Relaxed structures from a DFT study of N on O's site in amorphous In-Ga-Zn oxide (In:Ga:Zn = 1:1:4)

They can include metastable forms and reference structures, such as a clean host or a free molecule. Learned potentials proposed many of the starting structures, and made any amorphous part.

A periodic cell (Ga12In12O84Zn48), relaxed in r2SCAN:
156
Lattice="12.4251 0 0 0 12.4251 0 0 0 12.4251" pbc="T T T"
Zn 5.562 1.723 0.213
Zn 10.761 3.34 0.545
Zn 3.808 4.561 0.469
Zn 5.72 9.721 0.494
O 2.182 10.835 0.573
O 2.186 3.467 0.67
O 10.065 10.118 0.707
Ga 10.605 8.396 0.793
Ga 1.17 12.388 0.751
O 5.531 3.693 0.856
Zn 7.484 4.115 0.863
O 11.106 5.222 1.001
O 11.78 12.205 1.044
In 0.687 6.052 1.089
O 0.02 8.252 1.059
O 4.354 8.447 1.134
O 2.818 6.142 1.204
O 4.696 11.378 1.192
Zn 7.45 7.169 1.312
O 8.953 0.189 1.426
O 7.216 9.131 1.454
Zn 8.489 10.605 1.606
O 9.423 7.312 1.658
O 6.138 1.38 2.125
Ga 10.616 0.617 2.194
O 1.608 0.909 2.207
O 10.731 2.409 2.166
Zn 3.457 10.148 2.196
Ga 2.103 2.683 2.31
Zn 4.509 0.407 2.531
O 8.344 4.576 2.592
Zn 10.121 5.753 2.594
In 4.097 7.031 2.668
Zn 5.49 3.162 2.768
O 6.276 6.841 2.922
Zn 7.622 0.527 2.956
O 3.753 2.304 3.069
O 0.418 6.515 3.128
Zn 6.647 8.887 3.308
O 7.802 11.041 3.328
Zn 9.397 3.183 3.376
In 0.657 8.56 3.414
O 2.825 8.657 3.365
O 0.677 10.654 3.543
O 1.281 3.625 3.636
O 3.679 11.569 3.727
O 10.677 0.177 3.947
O 10.979 8.93 3.86
Zn 1.81 12.154 3.874
Zn 7.292 5.464 4.009
O 3.431 5.796 4.186
O 8.186 1.824 4.297
Zn 1.519 5.447 4.3
O 5.967 3.95 4.447
O 9.758 6.102 4.431
In 11.363 10.825 4.69
Zn 0.143 2.624 4.804
O 10.738 3.236 4.848
O 5.433 9.168 4.77
Zn 3.22 2.303 4.942
Ga 9.863 7.879 4.865
O 8.123 8.673 4.885
O 1.585 1.197 5.134
Ga 8.088 10.625 5.06
Zn 9.854 1.406 5.219
Zn 4.781 11.707 5.32
Zn 6.61 2.246 5.395
In 3.443 8.803 5.399
Zn 10.971 5.052 5.558
O 4.862 1.328 5.668
In 4.727 5.171 5.678
O 6.719 11.673 5.704
O 1.319 8.598 5.768
O 0.439 5.615 6.028
O 6.918 5.952 6.001
O 9.636 10.716 6.058
In 6.478 8.024 6.243
O 4.466 7.184 6.407
O 12.408 11.527 6.417
O 3.353 3.711 6.505
O 3.335 10.669 6.49
O 10.583 7.862 6.575
Zn 0.118 7.454 6.751
Zn 1.365 10.233 6.848
O 0.313 2.82 6.9
O 10.256 1.23 7.027
O 7.326 2.949 7.123
In 0.974 0.871 7.153
Zn 8.013 4.833 7.171
O 9.918 4.836 7.246
Zn 4.211 1.999 7.348
Zn 9.315 9.136 7.53
Zn 6.918 11.385 7.521
Zn 10.783 11.876 7.509
In 1.486 4.445 7.555
O 7.213 9.378 7.665
Zn 10.997 3.182 7.78
Zn 8.626 1.781 7.985
O 2.814 0.831 8.134
Zn 3.675 11.487 8.239
Zn 4.053 6.9 8.288
Zn 6.15 3.607 8.641
In 10.526 6.288 8.64
O 8.019 0.076 8.723
O 2.376 5.987 8.692
O 12.171 4.668 8.797
O 5.076 5.265 8.802
O 12.216 7.592 8.788
O 4.276 8.691 8.816
O 1.143 10.163 8.773
O 10.284 10.479 8.787
O 5.493 11.5 8.821
O 9.056 7.697 8.867
O 12.331 0.37 8.976
O 5.15 2.059 9.038
O 9.899 2.511 9.309
O 7.61 4.654 9.399
Zn 11.835 9.395 9.355
In 6.008 9.548 9.624
Zn 2.813 9.439 9.745
Zn 6.231 0.575 9.801
Ga 9.042 11.444 9.81
O 2.361 3.232 9.921
Zn 3.463 4.771 9.924
Zn 3.428 1.592 9.976
Zn 1.202 6.912 9.969
Ga 1.009 11.727 10.05
Zn 11.276 1.47 10.204
O 2.847 11.39 10.207
Zn 8.942 3.743 10.43
O 10.262 5.254 10.537
Ga 8.603 8.372 10.505
O 8.017 10.15 10.539
Ga 11.999 4.581 10.617
In 6.345 5.884 10.565
O 6.81 7.869 10.643
O 9.997 0.046 11.059
O 2.13 8.237 11.101
O 12.279 10.473 11.087
O 4.914 10.157 11.284
O 6.911 1.138 11.419
O 11.917 2.92 11.414
O 0.75 5.704 11.431
O 4.376 5.756 11.383
O 1.042 0.639 11.463
O 10.091 7.91 11.474
Zn 1.48 2.574 11.552
O 3.996 0.971 11.725
Ga 3.826 11.54 11.905
Ga 10.97 11.296 12.116
Zn 8.582 1.184 12.236
Zn 9.647 6.061 12.196
Zn 3.535 7.396 12.154
O 8.893 3.124 12.282
O 7.64 5.83 12.32
Zn 1.091 9.358 12.299

A periodic cell (Ga12In12NO83Zn48, charge +1), relaxed in r2SCAN:
156
Lattice="12.4251 0 0 0 12.4251 0 0 0 12.4251" pbc="T T T"
Zn 8.675 1.406 0.12
Zn 5.737 1.537 0.162
Zn 3.859 4.574 0.402
Zn 5.683 9.75 0.424
O 9.907 10.106 0.442
O 2.191 10.812 0.541
O 2.349 3.334 0.581
Zn 10.798 3.444 0.558
O 5.563 3.603 0.749
Ga 1.151 12.349 0.725
Zn 7.428 4.24 0.844
Ga 10.542 8.41 0.768
O 10.999 5.359 0.932
In 0.635 6.172 1.039
O 12.37 8.264 1.024
O 4.703 11.437 1.021
O 2.795 6.127 1.127
O 11.788 12.055 1.087
O 4.302 8.496 1.163
Zn 7.539 7.293 1.382
O 7.155 9.22 1.43
O 8.985 0.174 1.556
Zn 8.478 10.636 1.581
O 9.426 7.583 1.942
O 6.21 1.297 2.065
O 10.703 2.362 2.072
Zn 3.417 10.105 2.114
Ga 10.697 0.565 2.236
O 1.567 0.84 2.209
Ga 2.162 2.588 2.228
Zn 4.53 0.344 2.462
O 8.364 4.628 2.562
Zn 10.079 5.881 2.596
In 4.048 7.02 2.638
Zn 5.49 3.079 2.664
O 6.229 6.919 2.893
Zn 7.645 0.47 3.042
O 3.795 2.172 2.999
O 0.435 6.451 3.118
Zn 9.422 3.201 3.314
Zn 6.631 8.978 3.3
O 2.802 8.615 3.405
O 7.862 10.979 3.384
O 1.382 3.475 3.62
O 3.705 11.469 3.632
In 0.662 8.432 3.717
O 0.626 10.526 3.723
Zn 7.15 5.45 3.849
Zn 1.815 12.02 3.838
O 10.771 0.149 4
O 3.457 5.661 4.061
Zn 1.561 5.311 4.223
O 8.212 1.857 4.271
O 5.936 3.9 4.335
O 9.879 5.997 4.499
O 11.123 8.727 4.55
Zn 0.195 2.442 4.737
O 10.831 3.147 4.723
O 5.477 9.314 4.806
Zn 3.198 2.234 4.873
O 8.102 8.65 4.899
In 11.309 10.784 4.858
O 1.614 1.046 5.116
Ga 9.736 7.699 5.141
Ga 8.053 10.593 5.144
Zn 9.868 1.405 5.195
Zn 6.594 2.227 5.318
Zn 4.812 11.673 5.252
In 3.504 8.896 5.382
Zn 11.189 4.915 5.463
O 4.864 1.29 5.588
In 4.717 5.13 5.601
O 6.737 11.735 5.73
O 6.882 5.936 5.836
O 1.464 8.464 5.912
O 0.603 5.44 6.017
In 6.475 8.006 6.206
O 9.567 10.708 6.213
O 4.478 7.173 6.276
O 3.241 10.745 6.443
O 3.391 3.652 6.455
Zn 8.187 4.794 6.614
O 12.299 11.436 6.607
O 0.341 2.676 6.846
Zn 1.311 10.139 6.903
O 10.173 1.231 7.019
O 7.316 3.062 6.995
O 9.622 7.456 7.009
In 0.997 0.741 7.136
O 9.99 4.618 7.089
Zn 0.946 7.052 7.082
Zn 4.287 1.964 7.277
In 1.583 4.184 7.624
Zn 9.097 9.23 7.583
O 7.116 9.431 7.625
Zn 6.869 11.531 7.574
Zn 11.033 3.018 7.728
Zn 10.671 11.935 7.712
Zn 8.559 1.882 7.948
O 2.84 0.864 8.109
Zn 4.053 6.963 8.17
Zn 3.649 11.471 8.201
In 10.592 6.142 8.378
Zn 6.204 3.785 8.489
O 2.291 6.087 8.468
O 12.201 4.548 8.722
O 5.088 5.408 8.735
O 12.235 7.429 8.686
O 4.24 8.753 8.687
O 7.761 0.346 8.773
O 1.084 10.063 8.822
O 5.424 11.527 8.869
O 12.343 0.41 9.012
O 5.119 2.279 8.977
O 9.889 2.506 9.291
Zn 11.83 9.256 9.317
N 9.954 9.632 9.264
O 9.903 11.125 9.3
O 7.518 4.618 9.589
In 5.985 9.563 9.578
Zn 5.975 0.754 9.844
O 2.354 3.37 9.801
Zn 2.829 9.402 9.779
Zn 3.377 1.69 9.876
Zn 3.57 4.844 9.853
Zn 1.215 6.859 9.984
O 7.224 7.914 10.136
O 2.796 11.375 10.148
Ga 0.964 11.708 10.062
Zn 11.234 1.477 10.231
O 10.235 5.322 10.328
Ga 8.45 12.036 10.339
Zn 8.937 3.715 10.393
Ga 11.948 4.597 10.529
In 6.412 6.054 10.546
Ga 8.759 8.914 10.626
O 7.683 10.43 10.849
O 2.063 8.212 11.101
O 12.282 10.542 11.118
O 4.71 9.897 11.223
O 9.969 0.334 11.306
O 4.424 5.854 11.338
O 7.215 0.83 11.389
O 4.348 0.862 11.358
O 11.901 2.973 11.401
O 0.719 5.655 11.406
O 1.15 0.683 11.471
Zn 1.445 2.644 11.48
O 9.95 7.832 11.519
Ga 3.82 11.49 11.767
Zn 9.554 6.013 12.028
Ga 10.916 11.36 12.046
Zn 3.518 7.456 12.148
O 8.889 3.293 12.303
Zn 1.027 9.375 12.296
O 7.597 5.988 12.37

A periodic cell (Ga12In12NO83Zn48, charge +1), relaxed in HSE06:
156
Lattice="12.4251 0 0 0 12.4251 0 0 0 12.4251" pbc="T T T"
Zn 8.686 1.396 0.1
Zn 5.744 1.534 0.159
Zn 3.868 4.567 0.406
Zn 5.649 9.753 0.441
O 9.929 10.12 0.476
O 2.174 10.814 0.534
O 2.383 3.306 0.578
Zn 10.802 3.455 0.572
Ga 10.534 8.415 0.749
Ga 1.152 12.357 0.711
O 5.58 3.6 0.764
Zn 7.443 4.247 0.836
O 11.004 5.37 0.933
In 0.628 6.198 1.037
O 12.352 8.25 0.964
O 4.67 11.437 1.023
O 2.789 6.119 1.134
O 11.789 12.094 1.075
O 4.27 8.495 1.166
Zn 7.522 7.304 1.363
O 7.136 9.227 1.427
O 8.979 0.176 1.554
Zn 8.473 10.63 1.584
O 9.413 7.588 1.912
O 6.187 1.278 2.072
O 10.687 2.359 2.075
Zn 3.397 10.112 2.119
Ga 10.684 0.566 2.234
O 1.596 0.832 2.194
Ga 2.157 2.589 2.228
Zn 4.504 0.345 2.463
O 8.361 4.63 2.573
Zn 10.05 5.895 2.585
In 4.027 7.03 2.637
Zn 5.484 3.063 2.668
O 6.206 6.921 2.874
Zn 7.642 0.467 3.037
O 3.779 2.187 3.018
O 0.473 6.502 3.107
Zn 9.412 3.192 3.323
Zn 6.639 8.966 3.303
O 2.815 8.622 3.433
O 7.863 10.974 3.388
O 1.319 3.504 3.554
O 3.703 11.475 3.646
O 0.631 10.524 3.744
Zn 7.122 5.457 3.834
In 0.684 8.441 3.777
Zn 1.811 12.031 3.84
O 10.76 0.13 3.989
O 3.46 5.677 4.062
Zn 1.561 5.314 4.202
O 8.206 1.847 4.276
O 5.923 3.905 4.34
O 9.909 6.018 4.491
O 11.139 8.738 4.575
Zn 0.209 2.47 4.735
O 10.828 3.142 4.733
O 5.484 9.284 4.812
Zn 3.227 2.205 4.89
O 8.115 8.643 4.909
In 11.314 10.789 4.862
O 1.616 1.066 5.12
Ga 8.055 10.584 5.14
Zn 9.877 1.397 5.187
Ga 9.755 7.703 5.151
Zn 6.602 2.249 5.335
Zn 4.814 11.671 5.264
In 3.522 8.888 5.397
Zn 11.185 4.915 5.461
O 4.881 1.288 5.612
In 4.709 5.137 5.589
O 6.736 11.702 5.741
O 6.883 5.941 5.829
O 1.484 8.461 5.929
O 0.61 5.436 6.014
In 6.482 7.998 6.2
O 9.571 10.705 6.201
O 4.488 7.165 6.282
O 3.395 3.664 6.457
O 3.256 10.726 6.45
Zn 8.186 4.8 6.621
O 12.315 11.45 6.596
O 0.351 2.683 6.855
Zn 1.322 10.146 6.906
O 10.169 1.234 7.014
O 7.321 3.075 7.013
O 9.649 7.447 7.014
In 0.994 0.754 7.135
O 9.994 4.632 7.094
Zn 0.954 7.042 7.087
Zn 4.276 1.975 7.29
In 1.581 4.19 7.621
Zn 9.099 9.219 7.568
O 7.115 9.4 7.628
Zn 6.883 11.504 7.584
Zn 11.03 3.021 7.717
Zn 10.677 11.939 7.701
Zn 8.564 1.875 7.955
O 2.832 0.856 8.098
Zn 4.06 6.956 8.171
Zn 3.651 11.471 8.207
In 10.612 6.138 8.377
Zn 6.208 3.779 8.517
O 2.297 6.074 8.469
O 12.211 4.555 8.728
O 5.102 5.413 8.748
O 12.239 7.425 8.689
O 4.233 8.744 8.701
O 7.759 0.342 8.773
O 1.079 10.071 8.821
O 5.429 11.51 8.865
O 12.345 0.412 9.006
O 5.121 2.269 8.982
N 9.95 9.647 9.25
O 9.9 2.513 9.288
Zn 11.826 9.253 9.317
O 9.884 11.11 9.271
O 7.504 4.605 9.632
In 5.969 9.555 9.579
Zn 5.974 0.737 9.844
O 2.363 3.363 9.799
Zn 3.579 4.838 9.846
Zn 2.824 9.401 9.79
Zn 3.378 1.681 9.873
Zn 1.213 6.843 9.988
O 7.2 7.912 10.135
O 2.79 11.373 10.146
Ga 0.961 11.71 10.055
Zn 11.235 1.478 10.234
O 10.243 5.336 10.321
Ga 8.45 12.026 10.329
Zn 8.954 3.722 10.396
Ga 11.946 4.598 10.531
In 6.409 6.054 10.55
Ga 8.744 8.912 10.587
O 7.684 10.425 10.829
O 2.061 8.201 11.097
O 12.276 10.557 11.113
O 4.711 9.906 11.221
O 9.968 0.315 11.289
O 4.432 5.842 11.343
O 4.356 0.849 11.353
O 7.219 0.822 11.387
O 11.901 2.98 11.404
O 0.715 5.646 11.415
O 1.16 0.69 11.461
Zn 1.444 2.659 11.483
O 9.924 7.854 11.506
Ga 3.815 11.489 11.761
Zn 9.559 6.032 12.022
Ga 10.919 11.363 12.056
Zn 3.507 7.436 12.152
O 8.9 3.287 12.304
Zn 1.022 9.379 12.278
O 7.598 5.992 12.361

A periodic cell (Ga12In12O84Zn48), relaxed in HSE06:
156
Lattice="12.4251 0 0 0 12.4251 0 0 0 12.4251" pbc="T T T"
Zn 5.574 1.712 0.211
Zn 3.808 4.553 0.471
Zn 5.691 9.722 0.51
Zn 10.761 3.361 0.551
O 2.17 10.835 0.573
O 2.213 3.436 0.68
O 10.061 10.123 0.692
Ga 10.594 8.403 0.771
Ga 1.164 12.385 0.752
O 5.541 3.685 0.865
Zn 7.488 4.127 0.861
O 11.107 5.244 0.999
O 0 8.252 1.031
O 11.775 12.207 1.04
In 0.673 6.1 1.079
O 4.329 8.442 1.138
O 2.806 6.135 1.206
O 4.673 11.371 1.193
Zn 7.444 7.185 1.296
O 8.958 0.194 1.426
O 7.201 9.142 1.457
O 9.413 7.334 1.646
Zn 8.491 10.602 1.609
O 6.131 1.36 2.131
Ga 10.616 0.623 2.189
O 1.597 0.904 2.207
O 10.719 2.411 2.16
Zn 3.438 10.15 2.202
Ga 2.101 2.672 2.317
Zn 4.501 0.395 2.53
O 8.345 4.581 2.601
Zn 10.092 5.775 2.58
In 4.076 7.037 2.662
Zn 5.476 3.138 2.767
O 6.254 6.84 2.899
Zn 7.63 0.528 2.958
O 3.743 2.288 3.076
O 0.454 6.55 3.114
Zn 6.656 8.864 3.312
O 7.825 11.045 3.334
Zn 9.395 3.179 3.382
O 2.831 8.659 3.386
In 0.67 8.57 3.463
O 1.287 3.622 3.636
O 0.685 10.651 3.569
O 3.678 11.569 3.738
O 10.692 0.183 3.938
O 10.999 8.946 3.879
Zn 1.811 12.165 3.88
Zn 7.25 5.462 3.987
O 3.438 5.807 4.179
O 8.185 1.826 4.304
Zn 1.522 5.448 4.279
O 5.945 3.952 4.446
O 9.794 6.125 4.423
In 11.365 10.84 4.688
Zn 0.153 2.635 4.815
O 5.439 9.136 4.772
Zn 3.226 2.298 4.949
O 10.744 3.238 4.852
Ga 9.876 7.892 4.866
O 8.131 8.67 4.887
Ga 8.086 10.617 5.059
O 1.587 1.201 5.152
Zn 9.866 1.408 5.212
Zn 4.777 11.719 5.332
Zn 6.613 2.267 5.408
In 3.458 8.802 5.407
Zn 10.965 5.06 5.559
O 4.867 1.336 5.683
In 4.716 5.179 5.665
O 6.713 11.642 5.714
O 1.336 8.595 5.775
O 0.446 5.616 6.022
O 6.909 5.953 5.994
O 9.638 10.72 6.043
In 6.481 8.014 6.237
O 4.468 7.178 6.407
O 12.415 11.536 6.413
O 3.356 3.728 6.507
O 3.345 10.655 6.496
O 10.594 7.876 6.569
Zn 0.119 7.454 6.749
Zn 1.373 10.239 6.842
O 0.325 2.824 6.915
O 10.255 1.229 7.023
O 7.334 2.962 7.134
In 0.97 0.877 7.162
Zn 8.017 4.843 7.174
O 9.925 4.855 7.255
Zn 4.195 2.006 7.356
In 1.478 4.463 7.538
Zn 9.317 9.128 7.526
Zn 6.923 11.354 7.53
Zn 10.781 11.87 7.49
O 7.209 9.349 7.661
Zn 11.001 3.192 7.779
Zn 8.635 1.774 7.986
O 2.808 0.825 8.13
Zn 3.677 11.486 8.246
Zn 4.053 6.896 8.285
Zn 6.153 3.608 8.649
O 8.021 0.07 8.718
O 2.376 5.974 8.688
In 10.537 6.287 8.653
O 12.184 4.675 8.803
O 5.084 5.27 8.815
O 12.213 7.591 8.789
O 4.269 8.684 8.829
O 1.146 10.169 8.769
O 10.279 10.481 8.78
O 5.497 11.484 8.823
O 9.069 7.682 8.857
O 12.343 0.376 8.979
O 5.156 2.056 9.033
O 9.908 2.515 9.304
Zn 11.84 9.406 9.343
O 7.6 4.653 9.419
In 5.992 9.539 9.628
Zn 6.236 0.571 9.794
Zn 2.805 9.431 9.758
Ga 9.038 11.438 9.805
O 2.381 3.222 9.949
Zn 3.467 4.769 9.917
Zn 3.439 1.59 9.98
Zn 1.198 6.896 9.968
Ga 1.01 11.729 10.051
Zn 11.276 1.468 10.205
O 2.841 11.382 10.209
Zn 8.954 3.749 10.427
O 10.274 5.256 10.534
Ga 8.593 8.367 10.477
O 8.01 10.14 10.51
Ga 12.004 4.577 10.618
In 6.34 5.884 10.567
O 6.808 7.859 10.613
O 9.995 0.036 11.05
O 2.122 8.226 11.103
O 12.276 10.482 11.082
O 4.914 10.157 11.284
O 6.918 1.12 11.418
O 11.917 2.923 11.416
O 0.745 5.698 11.439
O 4.383 5.745 11.388
O 1.048 0.635 11.469
O 10.064 7.912 11.465
Zn 1.48 2.574 11.563
O 4.01 0.953 11.72
Ga 3.822 11.533 11.902
Ga 10.97 11.301 12.113
Zn 8.585 1.188 12.235
Zn 9.644 6.069 12.186
Zn 3.526 7.378 12.156
O 8.896 3.129 12.28
O 7.635 5.837 12.312
Zn 1.083 9.361 12.289

A periodic cell (Ga12In12NO83Zn48, net moment 1 μB), relaxed in r2SCAN:
156
Lattice="12.4251 0 0 0 12.4251 0 0 0 12.4251" pbc="T T T"
Zn 5.561 1.722 0.193
Zn 10.765 3.326 0.542
Zn 3.808 4.557 0.46
Zn 5.72 9.711 0.471
O 2.183 10.819 0.56
O 2.203 3.446 0.652
O 10.074 10.121 0.725
Ga 1.173 12.374 0.741
O 5.534 3.691 0.843
Zn 7.486 4.105 0.854
Ga 10.604 8.398 0.855
O 11.11 5.21 1.001
O 11.785 12.198 1.034
In 0.686 6.047 1.089
O 0.028 8.246 1.066
O 4.359 8.436 1.121
O 2.814 6.135 1.196
O 4.699 11.371 1.168
Zn 7.458 7.159 1.319
O 8.947 0.183 1.418
O 7.218 9.122 1.428
Zn 8.476 10.606 1.587
O 9.419 7.304 1.702
O 6.135 1.376 2.105
Ga 10.614 0.599 2.185
O 1.626 0.895 2.192
O 10.734 2.391 2.161
Zn 3.463 10.137 2.178
Ga 2.108 2.672 2.297
Zn 4.51 0.399 2.51
O 8.343 4.557 2.585
Zn 10.122 5.719 2.59
In 4.1 7.024 2.657
Zn 5.492 3.158 2.754
Zn 7.615 0.523 2.941
O 6.277 6.837 2.919
O 3.757 2.301 3.06
O 0.414 6.51 3.131
O 2.828 8.649 3.348
Zn 6.646 8.895 3.286
O 7.77 11.032 3.308
Zn 9.399 3.165 3.367
In 0.66 8.558 3.397
O 1.268 3.622 3.604
O 0.686 10.647 3.556
O 10.954 8.954 3.747
O 3.689 11.56 3.709
O 10.66 0.149 3.935
Zn 1.821 12.145 3.864
Zn 7.297 5.457 3.995
O 3.436 5.775 4.163
O 8.188 1.809 4.288
Zn 1.524 5.436 4.288
O 5.974 3.94 4.436
O 9.754 6.09 4.423
O 5.43 9.166 4.75
In 11.36 10.803 4.685
Zn 0.151 2.62 4.79
O 10.744 3.224 4.835
Ga 9.875 7.885 4.782
Zn 3.234 2.294 4.932
O 8.126 8.673 4.858
Ga 8.084 10.623 5.037
O 1.596 1.194 5.116
Zn 9.862 1.391 5.204
Zn 4.786 11.695 5.306
Zn 6.613 2.232 5.38
In 3.444 8.798 5.385
Zn 10.986 5.048 5.538
O 4.869 1.317 5.654
In 4.729 5.161 5.66
O 6.72 11.663 5.7
O 1.332 8.586 5.755
O 0.453 5.591 6.02
O 6.925 5.945 5.986
O 9.625 10.717 6.052
In 6.478 8.018 6.215
O 4.468 7.171 6.387
O 10.661 7.936 6.449
O 12.41 11.527 6.404
O 3.362 3.702 6.493
O 3.331 10.668 6.474
Zn 0.121 7.433 6.729
Zn 1.36 10.219 6.832
O 0.324 2.805 6.888
O 10.252 1.235 7.016
In 1 0.862 7.135
O 7.33 2.939 7.11
Zn 8.032 4.804 7.11
O 9.932 4.803 7.22
Zn 4.233 1.996 7.335
Zn 9.385 9.171 7.456
Zn 6.92 11.361 7.516
Zn 10.818 11.904 7.528
In 1.49 4.429 7.553
O 7.174 9.352 7.663
Zn 11 3.145 7.759
Zn 8.622 1.768 7.983
O 2.834 0.828 8.119
Zn 3.677 11.472 8.226
Zn 4.054 6.89 8.27
Zn 6.168 3.618 8.63
O 8.016 0.063 8.713
O 2.374 5.977 8.684
In 10.52 6.212 8.661
O 12.169 4.642 8.801
O 5.082 5.264 8.802
O 12.199 7.568 8.774
O 4.26 8.683 8.794
O 1.133 10.15 8.757
O 10.306 10.516 8.792
O 5.492 11.498 8.815
N 9.183 7.812 8.858
O 12.344 0.376 8.961
O 5.165 2.069 9.025
O 9.899 2.495 9.305
Zn 11.829 9.379 9.336
O 7.628 4.665 9.393
In 5.997 9.535 9.603
Zn 2.803 9.424 9.733
Zn 6.232 0.572 9.788
Ga 9.036 11.44 9.812
O 2.363 3.227 9.905
Zn 3.466 4.767 9.918
Zn 3.44 1.591 9.954
Zn 1.192 6.899 9.957
Ga 1.005 11.712 10.036
Zn 11.279 1.458 10.204
O 2.842 11.375 10.187
Zn 8.94 3.723 10.43
Ga 8.605 8.41 10.547
Ga 12.019 4.554 10.626
O 10.278 5.215 10.567
In 6.347 5.872 10.571
O 6.82 7.858 10.601
O 7.998 10.182 10.589
O 10.001 0.042 11.059
O 2.12 8.225 11.089
O 12.277 10.46 11.076
O 4.896 10.128 11.265
O 6.918 1.165 11.394
O 11.931 2.895 11.421
O 0.759 5.693 11.429
O 4.375 5.754 11.378
O 1.048 0.62 11.451
Zn 1.498 2.547 11.54
O 10.077 7.911 11.534
O 4.005 0.957 11.697
Ga 3.823 11.526 11.883
Zn 3.527 7.392 12.145
Ga 10.972 11.283 12.11
Zn 8.582 1.174 12.227
Zn 9.655 6.059 12.199
O 8.898 3.114 12.284
O 7.645 5.829 12.32
Zn 1.083 9.346 12.287

A periodic cell (Ga12In12NO83Zn48, net moment 1 μB), relaxed in HSE06:
156
Lattice="12.4251 0 0 0 12.4251 0 0 0 12.4251" pbc="T T T"
Zn 5.573 1.711 0.192
Zn 10.765 3.348 0.547
Zn 3.809 4.549 0.463
Zn 5.691 9.711 0.485
O 2.171 10.822 0.559
O 2.225 3.421 0.664
O 10.072 10.125 0.711
Ga 1.168 12.373 0.74
Ga 10.595 8.404 0.833
O 5.543 3.683 0.851
Zn 7.491 4.117 0.85
O 11.109 5.233 0.997
O 0.01 8.249 1.046
O 11.78 12.201 1.029
In 0.673 6.091 1.078
O 4.333 8.433 1.125
O 2.804 6.129 1.198
O 4.678 11.363 1.168
Zn 7.455 7.176 1.303
O 8.953 0.187 1.419
O 7.203 9.135 1.43
Zn 8.48 10.603 1.59
O 9.411 7.332 1.697
O 6.13 1.356 2.111
Ga 10.616 0.606 2.18
O 1.612 0.891 2.192
O 10.724 2.394 2.154
Zn 3.445 10.14 2.184
Ga 2.106 2.662 2.304
Zn 4.503 0.387 2.509
O 8.344 4.562 2.592
Zn 10.091 5.743 2.575
In 4.079 7.031 2.65
Zn 5.479 3.133 2.753
Zn 7.625 0.523 2.943
O 6.255 6.837 2.894
O 3.748 2.284 3.065
O 0.448 6.54 3.115
Zn 6.655 8.874 3.29
O 7.794 11.035 3.315
Zn 9.397 3.162 3.372
In 0.669 8.566 3.434
O 2.83 8.65 3.366
O 1.279 3.617 3.61
O 0.692 10.644 3.579
O 3.688 11.559 3.718
O 10.976 8.966 3.778
O 10.678 0.156 3.927
Zn 1.822 12.155 3.868
Zn 7.253 5.457 3.971
O 3.443 5.788 4.157
O 8.187 1.811 4.294
Zn 1.528 5.437 4.268
O 5.952 3.942 4.434
O 9.788 6.109 4.416
In 11.364 10.819 4.684
Zn 0.161 2.628 4.801
O 10.75 3.225 4.839
Ga 9.886 7.894 4.79
O 5.433 9.132 4.75
Zn 3.238 2.289 4.937
O 8.133 8.668 4.863
Ga 8.082 10.614 5.038
O 1.598 1.196 5.134
Zn 9.872 1.393 5.197
Zn 4.781 11.705 5.318
Zn 6.616 2.251 5.393
In 3.455 8.795 5.39
Zn 10.981 5.054 5.537
In 4.718 5.169 5.647
O 4.874 1.324 5.668
O 6.714 11.631 5.71
O 1.347 8.583 5.761
O 0.458 5.595 6.013
O 6.916 5.946 5.976
O 9.628 10.72 6.037
In 6.478 8.009 6.209
O 4.468 7.165 6.387
O 12.419 11.535 6.402
O 3.365 3.719 6.495
O 10.662 7.938 6.455
O 3.343 10.652 6.48
Zn 0.123 7.437 6.728
Zn 1.37 10.225 6.828
O 0.337 2.809 6.902
O 10.254 1.234 7.011
In 0.998 0.868 7.144
O 7.337 2.951 7.121
Zn 8.035 4.81 7.103
O 9.937 4.819 7.227
Zn 4.217 2.003 7.342
In 1.482 4.447 7.535
Zn 9.383 9.165 7.452
Zn 6.925 11.331 7.524
Zn 10.819 11.899 7.514
O 7.169 9.322 7.662
Zn 11.003 3.152 7.756
Zn 8.631 1.761 7.984
O 2.828 0.821 8.115
Zn 3.679 11.472 8.232
Zn 4.053 6.886 8.267
Zn 6.17 3.619 8.639
O 8.019 0.057 8.707
O 2.374 5.963 8.679
In 10.534 6.212 8.665
O 12.181 4.649 8.803
O 5.09 5.27 8.813
O 12.198 7.568 8.775
O 4.253 8.676 8.809
O 1.137 10.157 8.754
O 10.3 10.516 8.784
O 5.496 11.481 8.817
N 9.19 7.793 8.856
O 12.353 0.379 8.963
O 5.17 2.065 9.02
O 9.909 2.5 9.3
Zn 11.835 9.389 9.326
O 7.616 4.662 9.418
In 5.981 9.527 9.605
Zn 2.797 9.418 9.748
Zn 6.238 0.568 9.781
Ga 9.034 11.435 9.806
O 2.383 3.217 9.934
Zn 3.471 4.765 9.909
Zn 3.45 1.588 9.958
Zn 1.189 6.886 9.955
Ga 1.006 11.715 10.037
Zn 11.28 1.458 10.206
O 2.837 11.37 10.189
Zn 8.953 3.729 10.426
Ga 8.59 8.406 10.529
Ga 12.024 4.551 10.623
O 10.29 5.218 10.558
In 6.343 5.875 10.573
O 6.813 7.851 10.582
O 7.993 10.173 10.56
O 9.999 0.033 11.051
O 2.111 8.214 11.093
O 12.274 10.469 11.072
O 4.895 10.13 11.263
O 6.924 1.142 11.395
O 11.931 2.9 11.421
O 0.752 5.689 11.435
O 4.384 5.742 11.383
O 1.052 0.618 11.455
O 10.052 7.914 11.526
Zn 1.496 2.551 11.552
O 4.017 0.941 11.695
Ga 3.82 11.521 11.881
Zn 3.519 7.374 12.145
Ga 10.972 11.289 12.106
Zn 8.586 1.178 12.225
Zn 9.654 6.065 12.184
O 8.901 3.119 12.281
O 7.643 5.837 12.313
Zn 1.076 9.35 12.28
